Relaxed structures from a DFT study of gaseous GeOBr2; name: dibromooxogermanium

They can include metastable forms and fragments. An ion may have rearranged or come apart. Learned potentials proposed many of the starting structures.

The neutral form of GeOBr2 (2 Br, 1 Ge and 1 O atoms, singlet), relaxed in ωB97X-D3(BJ):
4
pbc="F F F"
Ge -0.053 -0.034 -0.249
O -0.397 -0.235 -1.821
Br 1.568 1.279 0.594
Br -1.118 -1.01 1.476

The cation of GeOBr2 (2 Br, 1 Ge and 1 O atoms, charge +1, doublet), relaxed in ωB97X-D3(BJ):
4
pbc="F F F"
Ge -0.01 -0.006 -0.044
O -0.39 -0.225 -1.729
Br 1.638 1.347 0.403
Br -1.239 -1.115 1.37

The anion of GeOBr2 (2 Br, 1 Ge and 1 O atoms, charge -1, doublet), relaxed in ωB97X-D3(BJ):
4
pbc="F F F"
Ge -0.381 0.4 -0.252
O -0.392 -0.258 -1.785
Br 1.839 1.015 0.544
Br -1.066 -1.157 1.493
